Relaxed structures from a DFT study of CH3CH2CH2CH2 adsorbed on Rh(211)

They can include metastable forms and reference structures, such as a clean host or a free molecule. Learned potentials proposed many of the starting structures, and made any amorphous part.

A slab (C4H9Rh72), relaxed in rev-vdW-DF2 with the first 36 atoms held:
85
Lattice="10.4379 0 0 -2.0876 10.227 0 0 0 25" pbc="T T F"
Rh 9.394 0.852 6
Rh 7.307 2.557 6
Rh 5.219 4.261 6
Rh 3.131 5.966 6
Rh 1.044 7.67 6
Rh -1.044 9.375 6
Rh 3.479 0 6.778
Rh 1.392 1.704 6.778
Rh -0.696 3.409 6.778
Rh 7.654 5.114 6.778
Rh 5.567 6.818 6.778
Rh 3.479 8.523 6.778
Rh 5.915 0.852 7.556
Rh 3.827 2.557 7.556
Rh 1.74 4.261 7.556
Rh -0.348 5.966 7.556
Rh 8.002 7.67 7.556
Rh 5.915 9.375 7.556
Rh 0 0 8.334
Rh 8.35 1.704 8.334
Rh 6.263 3.409 8.334
Rh 4.175 5.114 8.334
Rh 2.088 6.818 8.334
Rh 0 8.523 8.334
Rh 2.436 0.852 9.112
Rh 0.348 2.557 9.112
Rh 8.698 4.261 9.112
Rh 6.611 5.966 9.112
Rh 4.523 7.67 9.112
Rh 2.436 9.375 9.112
Rh 6.959 0 9.89
Rh 4.871 1.704 9.89
Rh 2.783 3.409 9.89
Rh 0.696 5.114 9.89
Rh -1.392 6.818 9.89
Rh 6.959 8.523 9.89
Rh 9.383 0.838 10.657
Rh 7.295 2.541 10.657
Rh 5.21 4.243 10.656
Rh 3.123 5.952 10.652
Rh 1.031 7.659 10.654
Rh -1.057 9.361 10.655
Rh 1.374 1.68 11.397
Rh 9.724 3.386 11.398
Rh 7.639 5.086 11.398
Rh 5.553 6.795 11.395
Rh 3.459 8.499 11.397
Rh 1.371 10.207 11.396
Rh 5.907 0.857 12.183
Rh 3.81 2.566 12.206
Rh 1.735 4.265 12.183
Rh -0.343 5.969 12.178
Rh 8.009 7.66 12.18
Rh 5.914 9.373 12.177
Rh 8.347 1.7 13.042
Rh 6.263 3.409 13.04
Rh 4.187 5.123 13.021
Rh 2.083 6.818 13.026
Rh 0.001 8.519 13.04
Rh 8.349 10.221 13.045
Rh 2.427 0.831 13.695
Rh 0.325 2.522 13.687
Rh 8.699 4.251 13.701
Rh 6.61 5.956 13.697
Rh 4.521 7.661 13.694
Rh 2.43 9.366 13.694
Rh 4.836 1.654 14.418
Rh 2.767 3.381 14.446
Rh 9.022 6.773 14.416
Rh 6.927 8.476 14.414
Rh 4.837 10.179 14.416
Rh 0.694 5.033 14.458
H 3.455 6.073 16.023
H 1.275 7.342 16.021
C 1.853 4.628 16.17
H 2.502 3.669 16.297
C 2.634 5.817 16.719
H 0.979 4.357 16.799
H 3.372 8.517 16.755
C 1.775 7.057 16.968
C 2.591 8.239 17.484
H 1.959 9.124 17.645
H 3.122 5.518 17.669
H 0.967 6.809 17.68
H 3.092 7.998 18.435

A slab (C4H9Rh72), relaxed in rev-vdW-DF2 with the first 36 atoms held:
85
Lattice="10.4379 0 0 -2.0876 10.227 0 0 0 25" pbc="T T F"
Rh 9.394 0.852 6
Rh 7.307 2.557 6
Rh 5.219 4.261 6
Rh 3.131 5.966 6
Rh 1.044 7.67 6
Rh -1.044 9.375 6
Rh 3.479 0 6.778
Rh 1.392 1.704 6.778
Rh -0.696 3.409 6.778
Rh 7.654 5.114 6.778
Rh 5.567 6.818 6.778
Rh 3.479 8.523 6.778
Rh 5.915 0.852 7.556
Rh 3.827 2.557 7.556
Rh 1.74 4.261 7.556
Rh -0.348 5.966 7.556
Rh 8.002 7.67 7.556
Rh 5.915 9.375 7.556
Rh 0 0 8.334
Rh 8.35 1.704 8.334
Rh 6.263 3.409 8.334
Rh 4.175 5.114 8.334
Rh 2.088 6.818 8.334
Rh 0 8.523 8.334
Rh 2.436 0.852 9.112
Rh 0.348 2.557 9.112
Rh 8.698 4.261 9.112
Rh 6.611 5.966 9.112
Rh 4.523 7.67 9.112
Rh 2.436 9.375 9.112
Rh 6.959 0 9.89
Rh 4.871 1.704 9.89
Rh 2.783 3.409 9.89
Rh 0.696 5.114 9.89
Rh -1.392 6.818 9.89
Rh 6.959 8.523 9.89
Rh 9.386 0.838 10.654
Rh 7.295 2.546 10.653
Rh 5.203 4.249 10.656
Rh 3.118 5.951 10.657
Rh 1.032 7.656 10.657
Rh -1.055 9.359 10.655
Rh 1.376 1.68 11.395
Rh 9.724 3.384 11.397
Rh 7.634 5.096 11.395
Rh 5.543 6.798 11.398
Rh 3.461 8.5 11.398
Rh 1.371 10.204 11.397
Rh 5.92 0.849 12.184
Rh 3.84 2.542 12.205
Rh 1.746 4.254 12.183
Rh -0.349 5.965 12.177
Rh 7.992 7.674 12.18
Rh 5.916 9.38 12.178
Rh 10.434 0 13.04
Rh 8.351 1.7 13.026
Rh 6.27 3.422 13.021
Rh 4.175 5.114 13.04
Rh 2.084 6.814 13.042
Rh -0.005 8.52 13.044
Rh 2.415 0.84 13.694
Rh 0.34 2.549 13.694
Rh 8.69 4.258 13.694
Rh 6.601 5.963 13.697
Rh 4.513 7.669 13.701
Rh 2.406 9.344 13.687
Rh 4.844 1.679 14.446
Rh 2.741 3.364 14.417
Rh 0.656 5.071 14.416
Rh 9.006 6.778 14.414
Rh 6.918 8.489 14.416
Rh 4.795 10.211 14.46
H 9.015 1.109 16.014
H 7.272 2.926 16.041
C 6.235 1.033 16.171
H 5.153 1.444 16.299
C 7.214 2.06 16.727
H 6.168 0.117 16.793
H 9.662 3.411 16.789
C 8.621 1.511 16.968
C 9.575 2.574 17.503
H 8.569 0.655 17.665
H 0.147 2.166 17.66
H 6.812 2.455 17.681
H 9.221 2.987 18.461

A slab (C4H9Rh72), relaxed in rev-vdW-DF2 with the first 36 atoms held:
85
Lattice="10.4379 0 0 -2.0876 10.227 0 0 0 25" pbc="T T F"
Rh 9.394 0.852 6
Rh 7.307 2.557 6
Rh 5.219 4.261 6
Rh 3.131 5.966 6
Rh 1.044 7.67 6
Rh -1.044 9.375 6
Rh 3.479 0 6.778
Rh 1.392 1.704 6.778
Rh -0.696 3.409 6.778
Rh 7.654 5.114 6.778
Rh 5.567 6.818 6.778
Rh 3.479 8.523 6.778
Rh 5.915 0.852 7.556
Rh 3.827 2.557 7.556
Rh 1.74 4.261 7.556
Rh -0.348 5.966 7.556
Rh 8.002 7.67 7.556
Rh 5.915 9.375 7.556
Rh 0 0 8.334
Rh 8.35 1.704 8.334
Rh 6.263 3.409 8.334
Rh 4.175 5.114 8.334
Rh 2.088 6.818 8.334
Rh 0 8.523 8.334
Rh 2.436 0.852 9.112
Rh 0.348 2.557 9.112
Rh 8.698 4.261 9.112
Rh 6.611 5.966 9.112
Rh 4.523 7.67 9.112
Rh 2.436 9.375 9.112
Rh 6.959 0 9.89
Rh 4.871 1.704 9.89
Rh 2.783 3.409 9.89
Rh 0.696 5.114 9.89
Rh -1.392 6.818 9.89
Rh 6.959 8.523 9.89
Rh 9.382 0.838 10.657
Rh 7.295 2.541 10.655
Rh 5.21 4.247 10.654
Rh 3.119 5.955 10.652
Rh 1.028 7.658 10.656
Rh -1.057 9.36 10.657
Rh 1.373 1.682 11.398
Rh 9.722 3.386 11.397
Rh 7.639 5.089 11.396
Rh 5.548 6.793 11.397
Rh 3.459 8.505 11.395
Rh 1.368 10.207 11.398
Rh 5.904 0.856 12.18
Rh 3.829 2.562 12.178
Rh 1.745 4.258 12.184
Rh -0.335 5.951 12.206
Rh 8.009 7.663 12.183
Rh 5.914 9.374 12.177
Rh 8.345 1.702 13.045
Rh 6.259 3.409 13.04
Rh 4.176 5.109 13.026
Rh 2.095 6.831 13.021
Rh 0 8.523 13.04
Rh 8.347 10.223 13.043
Rh 2.426 0.851 13.701
Rh 0.319 2.527 13.687
Rh 8.679 4.249 13.695
Rh 6.603 5.959 13.694
Rh 4.514 7.667 13.694
Rh 2.426 9.372 13.697
Rh 4.831 1.671 14.416
Rh 0.671 5.091 14.446
Rh 9.004 6.774 14.418
Rh 6.919 8.48 14.416
Rh 4.831 10.187 14.414
Rh 2.707 3.392 14.459
H 4.853 4.47 16.014
H 3.145 6.323 16.024
C 2.075 4.449 16.169
H 1 4.878 16.298
C 3.072 5.464 16.718
H 1.997 3.537 16.798
H 5.545 6.769 16.759
C 4.468 4.891 16.963
C 5.445 5.942 17.484
H 6.447 5.516 17.641
H 4.401 4.046 17.671
H 2.677 5.875 17.669
H 5.103 6.373 18.438

A slab (C4H9Rh72), relaxed in rev-vdW-DF2 with the first 36 atoms held:
85
Lattice="10.4379 0 0 -2.0876 10.227 0 0 0 25" pbc="T T F"
Rh 9.394 0.852 6
Rh 7.307 2.557 6
Rh 5.219 4.261 6
Rh 3.131 5.966 6
Rh 1.044 7.67 6
Rh -1.044 9.375 6
Rh 3.479 0 6.778
Rh 1.392 1.704 6.778
Rh -0.696 3.409 6.778
Rh 7.654 5.114 6.778
Rh 5.567 6.818 6.778
Rh 3.479 8.523 6.778
Rh 5.915 0.852 7.556
Rh 3.827 2.557 7.556
Rh 1.74 4.261 7.556
Rh -0.348 5.966 7.556
Rh 8.002 7.67 7.556
Rh 5.915 9.375 7.556
Rh 0 0 8.334
Rh 8.35 1.704 8.334
Rh 6.263 3.409 8.334
Rh 4.175 5.114 8.334
Rh 2.088 6.818 8.334
Rh 0 8.523 8.334
Rh 2.436 0.852 9.112
Rh 0.348 2.557 9.112
Rh 8.698 4.261 9.112
Rh 6.611 5.966 9.112
Rh 4.523 7.67 9.112
Rh 2.436 9.375 9.112
Rh 6.959 0 9.89
Rh 4.871 1.704 9.89
Rh 2.783 3.409 9.89
Rh 0.696 5.114 9.89
Rh -1.392 6.818 9.89
Rh 6.959 8.523 9.89
Rh 9.382 0.838 10.655
Rh 7.293 2.542 10.654
Rh 5.207 4.246 10.657
Rh 3.121 5.951 10.656
Rh 1.032 7.655 10.654
Rh -1.054 9.359 10.656
Rh 1.378 1.682 11.393
Rh 9.723 3.387 11.393
Rh 7.632 5.093 11.396
Rh 5.548 6.794 11.4
Rh 3.462 8.498 11.394
Rh 1.377 10.201 11.395
Rh 5.931 0.834 12.196
Rh 3.833 2.55 12.18
Rh 1.741 4.258 12.175
Rh -0.357 5.97 12.178
Rh 7.992 7.681 12.195
Rh 5.93 9.362 12.196
Rh 0.006 0.008 13.021
Rh 8.359 1.709 13.025
Rh 6.264 3.404 13.038
Rh 4.173 5.11 13.046
Rh 2.083 6.814 13.042
Rh -0.005 8.524 13.039
Rh 2.428 0.845 13.693
Rh 0.345 2.551 13.692
Rh 8.692 4.245 13.693
Rh 6.603 5.938 13.691
Rh 4.49 7.652 13.683
Rh 2.413 9.359 13.692
Rh 4.831 1.658 14.41
Rh 2.749 3.365 14.415
Rh 0.662 5.07 14.41
Rh 9.028 6.753 14.409
Rh 6.906 0.004 14.455
Rh 6.927 8.509 14.5
H 7.054 7.577 16.088
C 6.184 9.65 16.158
H 4.428 7.602 16.347
H 9.001 0.203 16.405
H 5.131 10.031 16.394
H 5.841 5.542 16.509
C 6.411 8.306 16.793
C 5.167 7.502 17.167
C 5.452 6.027 17.422
H 7.136 8.377 17.622
H 4.536 5.492 17.711
H 4.712 7.972 18.057
H 6.196 5.889 18.223

A slab (C4H9Rh72), relaxed in rev-vdW-DF2 with the first 36 atoms held:
85
Lattice="10.4379 0 0 -2.0876 10.227 0 0 0 25" pbc="T T F"
Rh 9.394 0.852 6
Rh 7.307 2.557 6
Rh 5.219 4.261 6
Rh 3.131 5.966 6
Rh 1.044 7.67 6
Rh -1.044 9.375 6
Rh 3.479 0 6.778
Rh 1.392 1.704 6.778
Rh -0.696 3.409 6.778
Rh 7.654 5.114 6.778
Rh 5.567 6.818 6.778
Rh 3.479 8.523 6.778
Rh 5.915 0.852 7.556
Rh 3.827 2.557 7.556
Rh 1.74 4.261 7.556
Rh -0.348 5.966 7.556
Rh 8.002 7.67 7.556
Rh 5.915 9.375 7.556
Rh 0 0 8.334
Rh 8.35 1.704 8.334
Rh 6.263 3.409 8.334
Rh 4.175 5.114 8.334
Rh 2.088 6.818 8.334
Rh 0 8.523 8.334
Rh 2.436 0.852 9.112
Rh 0.348 2.557 9.112
Rh 8.698 4.261 9.112
Rh 6.611 5.966 9.112
Rh 4.523 7.67 9.112
Rh 2.436 9.375 9.112
Rh 6.959 0 9.89
Rh 4.871 1.704 9.89
Rh 2.783 3.409 9.89
Rh 0.696 5.114 9.89
Rh -1.392 6.818 9.89
Rh 6.959 8.523 9.89
Rh 9.383 0.838 10.657
Rh 7.295 2.541 10.657
Rh 5.21 4.243 10.656
Rh 3.123 5.952 10.652
Rh 1.031 7.659 10.654
Rh -1.057 9.361 10.655
Rh 1.374 1.68 11.397
Rh 9.724 3.386 11.398
Rh 7.639 5.086 11.398
Rh 5.553 6.795 11.395
Rh 3.458 8.499 11.398
Rh 1.371 10.207 11.396
Rh 5.907 0.857 12.183
Rh 3.809 2.567 12.207
Rh 1.735 4.265 12.183
Rh -0.344 5.97 12.177
Rh 8.008 7.66 12.18
Rh 5.914 9.373 12.177
Rh 8.347 1.7 13.042
Rh 6.263 3.409 13.04
Rh 4.186 5.124 13.021
Rh 2.082 6.817 13.026
Rh 0.001 8.52 13.04
Rh 8.349 10.221 13.045
Rh 2.427 0.832 13.695
Rh 0.325 2.521 13.687
Rh 8.698 4.251 13.701
Rh 6.609 5.956 13.697
Rh 4.521 7.661 13.695
Rh 2.43 9.366 13.695
Rh 4.836 1.655 14.418
Rh 2.769 3.385 14.447
Rh 9.021 6.773 14.417
Rh 6.927 8.476 14.414
Rh 4.837 10.18 14.416
Rh 0.689 5.028 14.456
H 3.344 6.175 16.032
H 1.066 7.288 16.076
C 1.83 4.635 16.178
H 2.533 3.714 16.294
C 2.548 5.861 16.733
H 3.091 8.613 16.737
H 0.973 4.316 16.805
C 1.614 7.041 17.009
C 2.361 8.279 17.495
H 3.064 5.581 17.674
H 0.848 6.74 17.745
H 1.671 9.116 17.682
H 2.913 8.077 18.426
